Relaxed structures from a DFT study of Cu on Hf's site in HfZrO4 (Pc); polar orthorhombic phase, Hf and Zr in alternate (001) planes

They can include metastable forms, forms that only their symmetry keeps from distorting, and reference structures, such as a clean host or a free molecule. Many lattices were held, and may come from another functional. Learned potentials proposed many of the starting structures, and made any amorphous part.

A supercell with the defect (1 Cu, 23 Hf, 96 O and 24 Zr atoms, charge -3), relaxed in r2SCAN:
144
Lattice="-5.2731 -10.1022 5.0861 -5.25 5.0511 -10.1482 5.2808 -5.0511 -10.1641" pbc="T T T"
Zr -0.126 -1.093 -17.853
O -1.389 -4.861 -16.487
O -1.358 0.215 -16.486
O -0.701 -2.185 -15.939
Hf -2.45 -6.237 -15.239
Hf 0.195 -3.864 -15.24
Hf -2.412 -1.162 -15.24
Cu -4.971 -8.209 -14.84
O -3.838 -5.262 -13.951
O -1.193 -4.851 -13.96
O -3.813 -0.192 -13.958
O -1.185 0.199 -13.973
O -1.96 -7.228 -13.417
O -4.567 -2.903 -13.395
O 0.683 -2.889 -13.42
O -1.942 -2.16 -13.41
O -4.606 -8.031 -12.941
Zr -2.787 -8.963 -12.682
Zr -0.152 -6.236 -12.696
Zr -2.778 -3.876 -12.69
Zr 2.506 -3.873 -12.68
Zr -0.139 -1.179 -12.708
Zr -2.783 1.201 -12.672
Zr -5.431 -6.239 -12.647
O 3.734 -5.023 -11.539
O -4.013 -10.334 -11.37
O -1.374 -9.914 -11.414
O -4.019 -5.256 -11.384
O 1.173 -5.228 -11.412
O -1.417 -4.867 -11.406
O -4.026 -0.21 -11.401
O -1.384 0.184 -11.423
O -3.343 -2.868 -10.853
O 1.893 -2.866 -10.855
O -5.963 -2.202 -10.858
O -0.724 -2.193 -10.876
O -0.701 -7.238 -10.85
O -3.299 2.119 -10.787
O -3.264 -7.978 -10.697
O -5.962 -7.189 -10.748
Hf -2.444 -11.276 -10.162
Hf -5.06 -8.918 -10.167
Hf 0.2 -8.937 -10.154
Hf 2.832 -6.195 -10.153
Hf 0.166 -3.881 -10.162
Hf -2.447 -1.168 -10.163
Hf -2.441 -6.235 -10.13
Hf -5.084 -3.889 -10.136
Hf -5.069 1.171 -10.126
O -3.839 -10.302 -8.878
O -1.2 -9.913 -8.893
O 1.383 -5.265 -8.902
O -3.833 -5.248 -8.873
O -6.468 -4.865 -8.879
O -1.214 -4.857 -8.883
O 3.963 -4.867 -8.887
O -3.829 -0.217 -8.875
O -6.45 0.175 -8.874
O -1.2 0.184 -8.912
O -1.956 -12.274 -8.381
O -1.931 -2.172 -8.353
O -4.59 -7.952 -8.289
O 0.689 -7.937 -8.328
O -7.222 -7.197 -8.293
O -1.932 -7.189 -8.284
O 3.345 -7.243 -8.346
O -4.559 -2.9 -8.325
O 0.693 -2.901 -8.342
O -7.168 -2.185 -8.347
O -4.579 2.152 -8.308
Zr 2.511 -3.893 -7.665
Zr -0.166 -11.325 -7.595
Zr -2.786 -8.918 -7.629
Zr 2.494 -8.913 -7.615
Zr -5.422 -6.227 -7.599
Zr -0.136 -6.224 -7.607
Zr -8.102 -3.883 -7.553
Zr -2.773 -3.87 -7.606
Zr -5.416 -1.196 -7.597
Zr -0.141 -1.185 -7.64
Zr -2.793 1.196 -7.619
O -9.126 -5.418 -6.418
O -1.391 0.183 -6.362
O -4.026 -10.297 -6.336
O 1.216 -10.269 -6.335
O -1.408 -9.843 -6.335
O -4.003 -5.25 -6.323
O 1.259 -5.233 -6.336
O -6.598 -4.814 -6.316
O -1.38 -4.846 -6.325
O -4.031 -0.191 -6.321
O -0.825 -12.26 -5.921
O -8.56 -2.792 -5.883
O -3.342 -7.907 -5.772
O 1.917 -7.901 -5.776
O -5.98 -7.234 -5.781
O -0.692 -7.215 -5.758
O -3.336 -2.855 -5.792
O 1.935 -2.864 -5.759
O -0.703 -2.19 -5.808
O -3.337 2.17 -5.769
O -5.939 -2.162 -5.742
Hf -2.429 -11.284 -5.096
Hf -5.086 -8.924 -5.087
Hf 0.173 -8.931 -5.084
Hf -7.743 -6.186 -5.077
Hf -2.438 -6.219 -5.075
Hf -5.072 -3.879 -5.072
Hf 0.203 -3.854 -5.061
Hf -2.436 -1.162 -5.072
O -3.859 -10.292 -3.827
O -1.222 -9.901 -3.829
O -3.816 -5.23 -3.805
O -6.45 -4.873 -3.811
O -1.188 -4.871 -3.809
O -3.832 -0.199 -3.799
O -1.2 0.206 -3.848
O -9.043 -5.327 -3.721
O -4.565 -7.937 -3.276
O -1.94 -7.217 -3.26
O -1.93 -2.2 -3.31
O -1.983 -12.222 -3.212
O -7.177 -7.241 -3.233
O -4.584 -2.891 -3.239
O 0.685 -2.885 -3.232
Zr -2.79 -8.932 -2.562
Zr -5.417 -6.239 -2.536
Zr -0.153 -6.237 -2.537
Zr -2.772 -3.851 -2.521
Zr -0.144 -1.12 -2.47
O -4.031 -10.298 -1.283
O -1.408 -9.902 -1.256
O -4.041 -5.249 -1.246
O -1.41 -4.88 -1.248
O -3.351 -7.908 -0.749
O -5.99 -7.243 -0.719
O -3.358 -2.857 -0.71
O -0.715 -2.224 -0.69
Hf -2.47 -11.267 0.02
Hf -5.088 -8.936 -0.023
Hf -2.457 -6.244 0.018
O -3.875 -10.269 1.222
O -3.817 -5.216 1.264
O -4.566 -7.906 1.742
